Relaxed crystal structures

Bi16O25 (I-42m), relaxed in r2SCAN:
{"group": "I-42m", "cell": {"a": 11.036, "c": 11.213}, "sites": [["Bi", "8i", 0.124, 0.124, 0.3741], ["Bi", "8i", 0.1313, 0.1313, 0.8849], ["Bi", "16j", 0.1287, 0.371, 0.6296], ["O", "2a", 0, 0, 0], ["O", "8f", 0.2968, 0, 0], ["O", "8g", 0.3009, 0, 0.5], ["O", "8i", 0.2444, 0.2444, 0.2941], ["O", "8i", 0.2465, 0.2465, 0.5483], ["O", "16j", 0.0017, 0.1992, 0.7547]]}

BiCoO3 (Pnma), relaxed in r2SCAN:
{"group": "Pnma", "cell": {"a": 5.431, "b": 7.557, "c": 5.311}, "sites": [["Bi", "4c", 0.0508, 0.25, 0.4924], ["Co", "4a", 0, 0, 0], ["O", "4c", 0.4788, 0.25, 0.5791], ["O", "8d", 0.2077, 0.5389, 0.7052]]}

Bi2NiO6 (P42/mnm), relaxed in r2SCAN:
{"group": "P4_2/mnm", "cell": {"a": 4.818, "c": 9.725}, "sites": [["Bi", "4e", 0, 0, 0.3331], ["Ni", "2a", 0, 0, 0], ["O", "4f", 0.2975, 0.2975, 0], ["O", "8j", 0.3107, 0.3107, 0.3388]]}

BiCrO3 (C2/c), relaxed in r2SCAN:
{"group": "C2/c", "cell": {"a": 9.478, "b": 5.495, "c": 9.615, "beta": 108.73}, "sites": [["Bi", "8f", 0.1331, 0.2106, 0.6307], ["Cr", "4c", 0.25, 0.25, 0], ["Cr", "4e", 0, 0.2394, 0.25], ["O", "8f", 0.0862, 0.1975, 0.0864], ["O", "8f", 0.1447, 0.0234, 0.8423], ["O", "8f", 0.1538, 0.4724, 0.3668]]}

BiMnO3 (C2/c), relaxed in r2SCAN:
{"group": "C2/c", "cell": {"a": 9.59, "b": 5.534, "c": 9.67, "beta": 108.15}, "sites": [["Bi", "8f", 0.134, 0.2092, 0.6274], ["Mn", "4c", 0.25, 0.25, 0], ["Mn", "4e", 0, 0.243, 0.25], ["O", "8f", 0.0908, 0.1916, 0.0831], ["O", "8f", 0.1589, 0.4663, 0.3804], ["O", "8f", 0.1499, 0.0375, 0.8422]]}

Bi2ZnO5 (Pbca), relaxed in r2SCAN:
{"group": "Pbca", "cell": {"a": 5.524, "b": 16.029, "c": 10.074}, "sites": [["Bi", "8c", 0.1137, 0.2497, 0.1361], ["Bi", "8c", 0.1118, 0.0631, 0.3828], ["Zn", "8c", 0.0533, 0.1007, 0.8588], ["O", "8c", 0.09, 0.5098, 0.2751], ["O", "8c", 0.0267, 0.6767, 0.1909], ["O", "8c", 0.184, 0.5524, 0.9837], ["O", "8c", 0.1771, 0.6367, 0.5061], ["O", "8c", 0.3142, 0.1733, 0.7749]]}

Bi2HgO4 (C2/m), relaxed in r2SCAN:
{"group": "C2/m", "cell": {"a": 12.881, "b": 3.512, "c": 12.116, "beta": 119.59}, "sites": [["Bi", "4i", 0.2141, 0, 0.3594], ["Bi", "4i", 0.346, 0, 0.1411], ["Hg", "2a", 0, 0, 0], ["Hg", "2c", 0, 0, 0.5], ["O", "4i", 0.0278, 0, 0.8497], ["O", "4i", 0.1658, 0, 0.6492], ["O", "4i", 0.2952, 0, 0.945], ["O", "4i", 0.3457, 0, 0.5585]]}

BiCrO4 (I41/amd), relaxed in r2SCAN:
{"group": "I4_1/amd", "origin": 2, "cell": {"a": 7.27, "c": 6.412}, "sites": [["Bi", "4a", 0, 0.75, 0.125], ["Cr", "4b", 0, 0.25, 0.375], ["O", "16h", 0, 0.0715, 0.2041]]}

BiFeO3 (Pnma), relaxed in r2SCAN:
{"group": "Pnma", "cell": {"a": 5.653, "b": 7.789, "c": 5.426}, "sites": [["Bi", "4c", 0.0495, 0.25, 0.4913], ["Fe", "4a", 0, 0, 0], ["O", "4c", 0.472, 0.25, 0.5956], ["O", "8d", 0.1992, 0.5462, 0.6952]]}

Bi5O7I (Ibca), relaxed in r2SCAN:
{"group": "Ibca", "cell": {"a": 5.429, "b": 16.47, "c": 23.306}, "sites": [["Bi", "8e", 0, 0.25, 0.2022], ["Bi", "16f", 0.0369, 0.0731, 0.3106], ["Bi", "16f", 0.0407, 0.079, 0.5608], ["O", "8c", 0.2378, 0, 0.25], ["O", "16f", 0.0798, 0.0611, 0.6504], ["O", "16f", 0.0892, 0.0415, 0.4491], ["O", "16f", 0.2195, 0.171, 0.2559], ["I", "8e", 0, 0.25, 0.4101]]}

Bi5O7(NO3) (P21/c), relaxed in r2SCAN:
{"group": "P2_1/c", "cell": {"a": 8.644, "b": 23.362, "c": 5.559, "beta": 108.34}, "sites": [["Bi", "4e", 0.0013, 0.2014, 0.1984], ["Bi", "4e", 0.3018, 0.5613, 0.4132], ["Bi", "4e", 0.3476, 0.6879, 0.905], ["Bi", "4e", 0.3478, 0.189, 0.8778], ["Bi", "4e", 0.3622, 0.0615, 0.4013], ["N", "4e", 0.0035, 0.0741, 0.6867], ["O", "4e", 0.0692, 0.6105, 0.9789], ["O", "4e", 0.0685, 0.5302, 0.7821], ["O", "4e", 0.145, 0.7453, 0.6602], ["O", "4e", 0.1496, 0.083, 0.8171], ["O", "4e", 0.1596, 0.234, 0.6006], ["O", "4e", 0.2525, 0.641, 0.529], ["O", "4e", 0.3986, 0.1455, 0.5705], ["O", "4e", 0.4579, 0.5291, 0.7729], ["O", "4e", 0.4805, 0.7427, 0.7164], ["O", "4e", 0.4877, 0.5968, 0.2937]]}
